Relaxed structures from a DFT study of F on O's site in a stack of orthorhombic Hf0.5Zr0.5O2 between TiN(111) electrodes with 5.6 more O per nm²

They can include metastable forms and reference structures, such as a clean host or a free molecule. Learned potentials proposed many of the starting structures, and made any amorphous part.

A periodic cell (FHf36N60O161Ti80Zr36), relaxed in r2SCAN:
374
Lattice="15.1531 0 0 0 10.5307 0 -0.4786 1.3889 25.1728" pbc="T T T"
Ti 1.727 2.498 0.03
Ti 7.703 2.516 0.017
Ti 4.676 2.568 0.019
Ti 9.194 5.09 0.036
Ti 6.162 5.19 0.001
Ti 12.299 5.239 0.021
Ti 1.702 7.778 0.045
Ti 4.657 7.842 0.014
Ti 7.738 7.796 0.008
Ti 10.736 7.812 0.025
Ti 9.196 10.344 0.039
Ti 3.177 10.364 0.049
Ti 3.213 5.12 0.072
N 12.256 3.453 1.004
N 1.671 0.769 1.129
N 4.691 0.785 1.12
N 7.704 0.774 1.129
N 10.722 0.768 1.1
N 13.78 0.836 1.055
N 0.19 3.436 1.077
N 6.199 3.431 1.115
N 1.654 6.028 1.117
N 7.707 6.041 1.122
N 10.753 6.014 1.075
N 4.697 6.069 1.142
N 13.787 6.084 1.124
N 0.139 8.7 1.074
N 6.205 8.692 1.108
N 12.278 8.717 1.081
N 3.194 3.398 1.17
N 9.194 3.373 1.163
N 9.225 8.638 1.158
N 3.18 8.661 1.173
Ti 13.797 4.312 2.246
Ti 9.231 1.649 2.302
Ti 0.125 1.664 2.279
Ti 3.167 1.661 2.306
Ti 6.203 1.674 2.306
Ti 12.282 1.688 2.255
Ti 1.668 4.292 2.296
Ti 4.705 4.284 2.334
Ti 7.695 4.279 2.323
Ti 10.731 4.273 2.276
Ti 0.123 6.94 2.297
Ti 3.196 6.938 2.322
Ti 6.203 6.937 2.305
Ti 9.234 6.922 2.304
Ti 12.278 6.947 2.296
Ti 4.691 9.546 2.322
Ti 7.71 9.547 2.322
Ti 1.672 9.562 2.298
Ti 10.739 9.554 2.285
Ti 13.782 9.598 2.262
N 1.653 2.546 3.54
N 10.752 2.538 3.531
N 13.782 2.558 3.509
N 0.14 5.184 3.527
N 12.267 5.184 3.515
N 1.647 7.809 3.538
N 10.755 7.803 3.543
N 13.78 7.824 3.524
N 0.138 10.453 3.526
N 12.269 10.459 3.51
N 4.694 2.529 3.569
N 7.716 2.521 3.574
N 3.176 5.175 3.559
N 6.201 5.159 3.57
N 9.227 5.157 3.552
N 4.697 7.801 3.575
N 7.718 7.787 3.572
N 3.178 10.441 3.556
N 6.201 10.422 3.565
N 9.224 10.424 3.555
Ti 12.283 3.439 4.75
Ti 1.644 0.803 4.782
Ti 4.696 0.775 4.805
Ti 7.698 0.752 4.825
Ti 10.745 0.788 4.78
Ti 13.783 0.789 4.772
Ti 0.13 3.433 4.771
Ti 3.172 3.421 4.804
Ti 6.218 3.384 4.84
Ti 9.24 3.42 4.792
Ti 4.694 6.042 4.807
Ti 7.701 6.019 4.821
Ti 10.739 6.049 4.786
Ti 13.787 6.048 4.784
Ti 1.646 6.065 4.786
Ti 6.216 8.648 4.837
Ti 0.127 8.7 4.775
Ti 3.166 8.685 4.802
Ti 9.236 8.686 4.792
Ti 12.28 8.705 4.76
N 12.272 1.694 5.949
N 10.76 4.318 5.924
N 1.645 9.585 5.95
N 10.753 9.592 5.924
N 6.194 1.615 6.038
N 9.242 1.64 5.984
N 0.143 1.672 5.977
N 3.171 1.687 5.953
N 1.648 4.317 5.954
N 4.673 4.283 5.989
N 7.727 4.252 6.036
N 13.77 4.315 5.964
N 0.142 6.937 5.976
N 6.196 6.879 6.035
N 9.245 6.909 5.983
N 3.171 6.955 5.962
N 12.27 6.958 5.955
N 4.671 9.541 5.988
N 7.73 9.513 6.032
N 13.77 9.585 5.963
Ti 1.69 2.572 7.05
Ti 10.774 2.599 7.031
Ti 12.214 5.194 7.029
Ti 1.683 7.839 7.047
Ti 10.772 7.878 7.037
Ti 3.135 10.48 7.045
Ti 12.214 10.459 7.027
Ti 7.733 2.467 7.102
Ti 4.656 2.552 7.084
Ti 13.783 2.581 7.051
Ti 6.178 5.105 7.102
Ti 0.148 5.177 7.064
Ti 3.142 5.219 7.055
Ti 9.275 5.154 7.087
Ti 7.736 7.729 7.105
Ti 4.665 7.812 7.097
Ti 13.782 7.846 7.054
Ti 0.147 10.443 7.062
Ti 6.191 10.356 7.098
Ti 9.27 10.42 7.089
O 1.628 0.841 8.344
O 10.753 0.855 8.275
O 3.175 3.478 8.3
O 12.297 3.484 8.334
O 1.623 6.117 8.335
O 10.748 6.143 8.28
O 3.158 8.746 8.29
O 12.295 8.757 8.32
O 4.525 0.614 8.531
O 7.533 0.633 8.546
O 13.972 0.811 8.536
O 9.395 3.249 8.53
O -0.028 3.435 8.533
O 4.553 5.883 8.548
O 7.549 5.929 8.523
O 13.979 6.07 8.542
O 9.365 8.53 8.527
O -0.044 8.705 8.55
O 6.379 3.232 8.572
O 6.361 8.518 8.552
Hf 5.806 1.501 9.803
Hf 0.461 1.771 9.781
Hf 8.069 4.299 9.769
Hf 13.453 4.417 9.775
Hf 0.46 7.026 9.785
Hf 13.46 9.679 9.771
Hf 5.851 6.806 9.898
Hf 8.005 9.455 9.856
Hf 10.591 1.957 9.988
Hf 3.321 4.559 10.032
Hf 10.593 7.217 10.01
Hf 3.27 9.825 10.024
O 12.081 5.794 10.611
O 12.072 11.092 10.639
O 1.853 3.162 10.659
O 9.25 5.771 10.694
O 1.824 8.428 10.661
O 4.652 3.105 10.8
O 4.597 8.394 10.78
O 12.014 8.537 10.832
O 9.297 11.073 10.769
O 1.889 0.621 10.882
F 7.257 2.522 10.886
O 11.997 3.255 10.858
O 6.643 5.114 10.883
O 1.913 5.875 10.866
O 6.68 10.506 10.929
O 7.202 7.825 10.958
O 14.506 3.187 11.138
O 14.557 11.077 11.147
O 4.419 0.646 11.239
O 14.568 5.82 11.169
O 14.496 8.445 11.153
O 9.426 8.639 11.202
O 9.423 3.298 11.26
O 4.442 5.935 11.281
Zr 13.044 1.919 12.142
Zr 3.078 2.1 12.098
Zr 10.847 4.692 12.082
Zr 3.065 7.375 12.1
Zr 10.859 10.007 12.061
Zr 0.897 4.548 12.175
Zr 13.038 7.198 12.158
Zr 0.882 9.813 12.177
O 10.66 6.809 12.263
Zr 8.465 7.018 12.425
Zr 5.455 9.602 12.425
Zr 8.526 1.654 12.482
Zr 5.437 4.354 12.454
O 1.655 3.06 13.446
O 6.908 3.103 13.367
O 11.827 3.2 13.406
O 12.392 5.636 13.378
O 2.119 5.846 13.439
O 7.051 5.768 13.405
O 6.891 8.389 13.447
O 11.898 8.536 13.421
O 7.041 11.006 13.448
O 12.297 10.98 13.416
O 1.644 8.333 13.454
O 2.107 11.105 13.452
O 4.33 2.674 13.7
O 4.327 7.931 13.693
O 9.598 10.542 13.672
O 9.636 5.21 13.752
O 14.197 2.436 13.879
O -0.194 5.057 13.932
O 14.197 7.694 13.883
O -0.24 10.351 13.896
O 9.232 2.572 14.129
O 4.695 5.247 14.129
O 9.211 7.87 14.127
O 4.682 10.511 14.087
Hf 10.934 1.595 14.633
Hf 10.937 6.866 14.57
Hf 0.716 1.561 14.713
Hf 5.826 1.621 14.718
Hf 3.011 4.234 14.678
Hf 8.086 4.248 14.706
Hf 13.256 4.184 14.67
Hf 0.718 6.826 14.71
Hf 5.84 6.9 14.732
Hf 3.012 9.5 14.673
Hf 8.088 9.525 14.736
Hf 13.248 9.483 14.693
O 11.861 2.958 15.909
O 12.189 5.597 15.852
O 11.848 8.224 15.901
O 12.193 10.854 15.927
O 1.747 2.943 15.967
O 6.773 3.007 15.962
O 2.091 5.585 15.978
O 7.133 5.634 15.959
O 1.753 8.209 15.974
O 6.795 8.272 16
O 2.079 10.845 15.988
O 7.13 10.909 15.982
O 9.833 6.355 16.335
O 9.823 1.073 16.381
O 4.108 3.71 16.416
O 14.249 8.949 16.437
O 4.123 8.975 16.4
O -0.304 1.032 16.453
O 4.777 1.125 16.491
O 14.231 3.68 16.453
O 9.128 3.75 16.466
O -0.292 6.304 16.451
O 4.79 6.402 16.503
O 9.139 9.03 16.489
Zr 13.2 1.929 17.227
Zr 8.189 1.96 17.236
Zr 10.823 4.595 17.161
Zr 8.225 7.208 17.249
Zr 13.205 7.211 17.189
Zr 10.813 9.849 17.23
Zr 3.116 1.953 17.292
Zr 0.722 4.566 17.273
Zr 5.743 4.598 17.265
Zr 3.121 7.221 17.284
Zr 0.72 9.836 17.302
Zr 5.75 9.855 17.267
O 12.185 5.859 18.415
O 11.823 3.226 18.463
O 7.129 5.909 18.522
O 11.851 8.488 18.468
O 12.178 11.133 18.529
O 7.138 11.164 18.527
O 1.758 3.268 18.581
O 6.807 3.278 18.559
O 2.076 5.893 18.568
O 1.775 8.535 18.588
O 6.793 8.539 18.587
O 2.064 11.172 18.587
O 14.255 2.539 18.932
O 9.771 5.205 18.862
O 14.253 7.846 18.926
O 4.15 2.592 19.02
O 9.193 2.55 18.967
O -0.325 5.199 18.973
O 4.709 5.209 18.987
O 9.211 7.832 18.96
O 4.161 7.859 19.011
O 9.79 10.45 18.967
O -0.318 10.455 19.025
O 4.711 10.481 18.981
Hf 13.152 4.271 19.702
Hf 10.89 6.904 19.725
Hf 0.697 1.674 19.829
Hf 5.813 1.671 19.773
Hf 10.836 1.664 19.773
Hf 3.088 4.3 19.847
Hf 8.203 4.305 19.789
Hf 0.689 6.928 19.781
Hf 5.815 6.934 19.783
Hf 8.17 9.543 19.809
Hf 13.16 9.526 19.767
Hf 3.127 9.554 19.85
O 12.156 5.594 20.927
O 11.838 2.972 21.037
O 11.813 8.248 21.026
O 7.092 5.573 21.072
O 7.099 10.851 21.076
O 12.189 10.923 21.133
O 1.698 2.976 21.173
O 6.761 2.979 21.171
O 2.059 5.622 21.164
O 1.678 8.249 21.184
O 6.797 8.21 21.205
O 2.112 10.871 21.174
O 14.209 3.629 21.337
O 9.693 6.238 21.275
O 9.223 3.612 21.427
O -0.36 6.339 21.41
O 4.714 6.281 21.406
O 14.159 8.96 21.422
O 9.719 11.515 21.394
O 4.739 11.551 21.414
O 4.118 3.64 21.543
O 4.128 8.874 21.548
O 9.21 8.875 21.47
O -0.317 11.541 21.52
Zr 8.186 1.923 22.24
Zr 10.811 9.809 22.228
Zr 3.146 1.921 22.27
Zr 13.267 2.057 22.345
Zr 10.834 4.67 22.294
Zr 3.122 7.104 22.318
Zr 8.217 7.082 22.29
Zr 0.596 9.795 22.27
Zr 0.453 4.691 22.368
Zr 5.684 4.682 22.395
Zr 5.684 9.92 22.401
Zr 13.258 7.25 22.526
O 11.693 6.254 23.311
O 14.051 5.466 23.612
O 11.83 3.182 23.729
O 7.007 5.824 23.746
O 11.846 8.772 23.714
O -0.3 3.004 23.818
O 9.537 5.302 23.779
O -0.264 8.385 23.812
O 7.17 11.002 23.771
O 5.718 3.184 23.899
O 1.448 5.694 23.906
O 4.214 5.7 23.852
O 5.712 8.467 23.925
O 1.219 10.9 23.928
O 4.216 10.95 23.854
O 13.314 11.148 23.88
O 8.652 2.841 23.991
O 2.727 2.963 23.98
O 8.716 8.181 23.977
O 2.71 8.267 23.971
O 10.216 10.886 23.957
Ti 13.383 3.985 25.086
Ti -0.36 6.61 25.108
Ti 13.3 9.199 25.108
Ti -0.303 11.873 25.147
Ti 10.177 3.902 25.166
Ti 5.716 11.839 25.162
Ti 11.77 11.867 25.151

A periodic cell (FHf36N60O161Ti80Zr36), relaxed in r2SCAN:
374
Lattice="15.1531 0 0 0 10.5307 0 -0.4786 1.3889 25.1728" pbc="T T T"
Ti 1.714 2.498 0.024
Ti 7.692 2.523 0.02
Ti 10.644 2.518 -0.002
Ti 4.666 2.568 0.018
Ti 9.176 5.088 0.038
Ti 6.155 5.2 -0.002
Ti 12.284 5.248 0.015
Ti 1.69 7.778 0.04
Ti 4.648 7.841 0.01
Ti 7.729 7.803 0.008
Ti 10.726 7.817 0.026
Ti 3.165 10.367 0.044
Ti 9.184 10.35 0.046
Ti 3.203 5.126 0.067
N 12.244 3.459 1.001
N 1.661 0.771 1.125
N 4.68 0.79 1.117
N 7.691 0.778 1.135
N 10.712 0.776 1.103
N 13.768 0.841 1.051
N 0.178 3.439 1.071
N 6.189 3.436 1.116
N 1.645 6.031 1.113
N 7.695 6.045 1.124
N 10.74 6.017 1.076
N 4.684 6.072 1.138
N 13.775 6.089 1.113
N 0.127 8.704 1.073
N 6.197 8.698 1.105
N 12.262 8.722 1.084
N 3.183 3.401 1.164
N 9.186 3.375 1.169
N 9.215 8.642 1.159
N 3.17 8.664 1.167
Ti 13.783 4.316 2.238
Ti 0.118 1.666 2.272
Ti 3.157 1.662 2.296
Ti 6.19 1.675 2.315
Ti 9.217 1.657 2.311
Ti 12.269 1.696 2.253
Ti 1.659 4.297 2.291
Ti 4.694 4.293 2.326
Ti 7.69 4.281 2.33
Ti 10.721 4.277 2.281
Ti 0.111 6.941 2.288
Ti 3.187 6.942 2.319
Ti 6.189 6.939 2.299
Ti 9.221 6.928 2.303
Ti 12.269 6.957 2.292
Ti 1.658 9.566 2.294
Ti 4.683 9.554 2.314
Ti 7.7 9.552 2.328
Ti 10.723 9.563 2.289
Ti 13.768 9.599 2.265
N 1.643 2.546 3.525
N 10.736 2.545 3.537
N 13.771 2.561 3.501
N 0.128 5.188 3.517
N 12.256 5.187 3.509
N 1.634 7.813 3.53
N 10.743 7.808 3.539
N 13.769 7.829 3.52
N 3.165 10.441 3.547
N 0.123 10.453 3.521
N 12.258 10.465 3.506
N 4.682 2.534 3.562
N 7.704 2.529 3.579
N 3.165 5.181 3.552
N 6.191 5.162 3.566
N 9.215 5.156 3.557
N 4.685 7.807 3.566
N 7.707 7.797 3.566
N 6.187 10.432 3.566
N 9.209 10.438 3.56
Ti 0.123 3.437 4.749
Ti 12.272 3.438 4.747
Ti 1.626 0.804 4.771
Ti 4.669 0.778 4.793
Ti 7.684 0.76 4.825
Ti 10.756 0.783 4.764
Ti 13.767 0.794 4.765
Ti 3.153 3.423 4.781
Ti 6.203 3.379 4.838
Ti 9.217 3.42 4.833
Ti 7.693 6.048 4.8
Ti 1.633 6.072 4.778
Ti 4.682 6.05 4.797
Ti 10.725 6.051 4.776
Ti 13.777 6.058 4.774
Ti 6.197 8.649 4.816
Ti 0.122 8.696 4.765
Ti 3.154 8.685 4.8
Ti 9.237 8.7 4.792
Ti 12.254 8.716 4.769
N 3.151 1.674 5.941
N 1.637 4.316 5.935
N 10.762 4.324 5.927
N 13.771 4.322 5.945
N 12.266 6.964 5.946
N 1.636 9.587 5.942
N 10.731 9.6 5.929
N 6.177 1.633 6.004
N 0.136 1.669 5.957
N 12.269 1.699 5.95
N 4.668 4.278 6.004
N 7.713 4.253 6.007
N 0.133 6.942 5.967
N 6.183 6.888 6.002
N 9.233 6.912 5.988
N 3.157 6.963 5.956
N 4.665 9.54 5.997
N 7.699 9.508 6.022
N 13.751 9.593 5.965
N 9.173 1.682 6.067
Ti 1.685 2.573 7.036
Ti 13.803 2.591 7.033
Ti 3.126 5.227 7.037
Ti 12.219 5.205 7.014
Ti 1.669 7.84 7.045
Ti 10.772 7.874 7.029
Ti 12.174 10.478 7.035
Ti 4.629 2.524 7.088
Ti 10.789 2.615 7.05
Ti 6.225 5.119 7.082
Ti 9.27 5.143 7.108
Ti 0.148 5.178 7.057
Ti 7.697 7.701 7.109
Ti 4.674 7.789 7.099
Ti 13.785 7.853 7.054
Ti 0.136 10.439 7.056
Ti 6.163 10.405 7.114
Ti 3.128 10.478 7.051
Ti 9.247 10.459 7.069
Ti 7.531 2.515 7.303
O 1.592 0.858 8.311
O 10.717 0.876 8.297
O 3.125 3.49 8.264
O 12.414 3.521 8.282
O 1.616 6.119 8.329
O 10.791 6.168 8.264
O 3.132 8.745 8.277
O 12.297 8.77 8.316
O 7.703 10.807 8.399
O 13.956 0.803 8.514
O 0.009 3.414 8.484
O 4.535 5.915 8.515
O 7.549 6.039 8.477
O 13.983 6.063 8.534
O 6.29 8.443 8.521
O -0.044 8.701 8.538
O 4.484 0.55 8.589
O 9.774 3.484 8.607
O 9.378 8.454 8.554
O 7.483 2.543 9.327
Hf 8.175 4.38 9.669
Hf 5.825 1.558 9.839
Hf 0.456 1.778 9.778
Hf 13.421 4.44 9.791
Hf 0.468 7.037 9.8
Hf 13.444 9.698 9.788
Hf 5.85 6.77 9.903
Hf 8.014 9.403 9.886
Hf 10.469 1.974 10.019
Hf 3.304 4.568 9.997
Hf 10.609 7.24 10.008
Hf 3.314 9.815 10.032
O 12.091 5.807 10.624
O 12.037 11.099 10.63
O 4.566 3.105 10.709
O 1.815 3.17 10.651
O 1.836 8.42 10.666
O 1.891 0.608 10.847
O 11.917 3.27 10.826
O 6.642 5.016 10.793
O 9.315 5.804 10.751
O 4.602 8.37 10.808
O 12.018 8.55 10.844
O 6.605 10.41 10.838
O 1.918 5.883 10.864
O 7.232 7.743 10.944
O 9.228 11.059 10.851
O 14.456 3.189 11.104
O 14.495 8.449 11.145
O 14.55 11.079 11.136
O 14.579 5.829 11.17
O 9.45 8.63 11.228
O 4.392 0.629 11.313
O 9.28 3.29 11.326
O 4.459 5.895 11.28
F 6.674 2.346 11.586
Zr 12.991 1.922 12.116
Zr 3.069 2.093 12.075
Zr 10.828 4.701 12.092
Zr 3.086 7.357 12.103
Zr 10.848 10.025 12.082
Zr 0.905 4.546 12.173
Zr 13.037 7.201 12.174
Zr 0.896 9.806 12.166
O 10.71 6.821 12.313
Zr 5.51 4.258 12.405
Zr 8.494 7.024 12.449
Zr 5.444 9.623 12.445
Zr 8.495 1.694 12.559
O 1.665 3.059 13.441
O 11.83 3.2 13.404
O 12.413 5.615 13.374
O 2.134 5.833 13.432
O 7.096 5.774 13.387
O 1.65 8.321 13.445
O 6.909 8.394 13.432
O 11.917 8.551 13.437
O 12.31 10.984 13.419
O 2.109 11.101 13.436
O 7.03 11.014 13.476
O 4.343 2.64 13.67
O 6.903 3.185 13.663
O 4.333 7.924 13.712
O 9.603 10.566 13.706
O 9.664 5.219 13.774
O 14.202 2.434 13.861
O -0.178 5.054 13.94
O 14.202 7.687 13.897
O -0.224 10.342 13.897
O 4.732 5.222 14.068
O 4.697 10.508 14.142
O 9.267 2.589 14.177
O 9.232 7.887 14.151
Hf 3.053 4.231 14.643
Hf 10.957 6.871 14.577
Hf 0.721 1.564 14.697
Hf 10.956 1.592 14.652
Hf 13.273 4.173 14.662
Hf 0.736 6.818 14.704
Hf 5.852 6.87 14.699
Hf 3.022 9.497 14.667
Hf 8.081 9.526 14.745
Hf 13.268 9.489 14.697
Hf 5.829 1.648 14.785
Hf 8.148 4.282 14.807
O 11.88 2.964 15.916
O 12.215 5.608 15.854
O 11.854 8.23 15.916
O 12.214 10.855 15.936
O 1.759 2.949 15.958
O 2.117 5.58 15.963
O 7.131 5.638 15.984
O 1.76 8.209 15.969
O 6.792 8.262 15.991
O 2.095 10.851 15.98
O 7.139 10.902 16.008
O 6.801 2.984 16.111
O 9.83 6.335 16.334
O 9.85 1.07 16.407
O 4.143 3.685 16.384
O 4.117 8.971 16.426
O -0.286 1.032 16.452
O 4.786 1.114 16.542
O 9.162 3.737 16.544
O 14.246 3.676 16.457
O -0.266 6.306 16.46
O 4.791 6.374 16.482
O 14.26 8.95 16.45
O 9.138 9.03 16.509
Zr 13.219 1.924 17.231
Zr 10.862 4.602 17.175
Zr 8.225 7.215 17.249
Zr 13.225 7.212 17.187
Zr 10.824 9.845 17.232
Zr 8.215 1.939 17.291
Zr 3.111 1.956 17.283
Zr 0.746 4.564 17.253
Zr 5.757 4.576 17.289
Zr 3.14 7.21 17.267
Zr 0.743 9.833 17.291
Zr 5.75 9.845 17.277
O 12.208 5.858 18.421
O 11.841 3.218 18.471
O 7.147 5.903 18.535
O 11.861 8.481 18.477
O 12.197 11.122 18.533
O 1.764 3.255 18.573
O 6.818 3.28 18.637
O 2.095 5.878 18.562
O 1.78 8.52 18.584
O 6.804 8.528 18.589
O 2.083 11.158 18.583
O 7.146 11.152 18.558
O 14.263 2.528 18.945
O 9.806 5.199 18.886
O 14.26 7.835 18.937
O 9.204 2.544 19.025
O 4.158 2.59 19.02
O -0.303 5.187 18.974
O 4.719 5.204 18.999
O 4.17 7.847 19.013
O 9.219 7.827 18.97
O -0.299 10.445 19.026
O 9.801 10.448 18.976
O 4.734 10.467 19.017
Hf 13.172 4.271 19.704
Hf 10.902 6.903 19.727
Hf 0.711 1.661 19.825
Hf 5.822 1.674 19.79
Hf 10.861 1.654 19.782
Hf 3.092 4.291 19.843
Hf 8.23 4.312 19.811
Hf 0.707 6.918 19.768
Hf 5.826 6.927 19.786
Hf 3.135 9.541 19.842
Hf 8.177 9.539 19.811
Hf 13.177 9.521 19.763
O 12.178 5.598 20.934
O 11.848 2.975 21.045
O 11.823 8.248 21.036
O 7.106 5.575 21.086
O 7.118 10.85 21.094
O 12.206 10.921 21.136
O 1.704 2.975 21.168
O 6.764 2.978 21.222
O 2.075 5.621 21.164
O 1.688 8.245 21.179
O 6.806 8.213 21.209
O 2.125 10.869 21.172
O 14.216 3.629 21.345
O 9.707 6.239 21.284
O -0.344 6.338 21.407
O 4.733 6.28 21.419
O 14.167 8.96 21.427
O 9.744 11.516 21.407
O 4.755 11.558 21.437
O 4.122 3.639 21.545
O 9.231 3.619 21.464
O 9.221 8.876 21.48
O -0.306 11.539 21.522
O 4.135 8.873 21.552
Zr 10.822 9.809 22.231
Zr 3.151 1.92 22.271
Zr 8.204 1.919 22.251
Zr 13.277 2.053 22.343
Zr 10.851 4.671 22.296
Zr 3.136 7.105 22.315
Zr 8.227 7.083 22.292
Zr 0.609 9.788 22.265
Zr 0.466 4.69 22.361
Zr 5.696 4.668 22.393
Zr 5.693 9.917 22.397
Zr 13.268 7.24 22.509
O 11.705 6.254 23.31
O 14.055 5.462 23.606
O 11.825 3.182 23.735
O 11.829 8.761 23.732
O -0.308 2.999 23.82
O 9.554 5.313 23.792
O 7.011 5.813 23.762
O -0.273 8.382 23.814
O 7.164 11.005 23.785
O 5.704 3.183 23.914
O 1.441 5.695 23.909
O 4.208 5.705 23.86
O 5.707 8.467 23.927
O 1.211 10.899 23.927
O 4.207 10.953 23.863
O 13.301 11.143 23.882
O 8.643 2.851 24.006
O 2.716 2.967 23.977
O 8.704 8.184 23.984
O 2.7 8.27 23.965
O 10.205 10.888 23.962
Ti 13.371 3.989 25.078
Ti -0.365 6.611 25.102
Ti 13.292 9.215 25.107
Ti -0.309 11.875 25.142
Ti 11.757 11.866 25.149
Ti 5.704 11.851 25.161
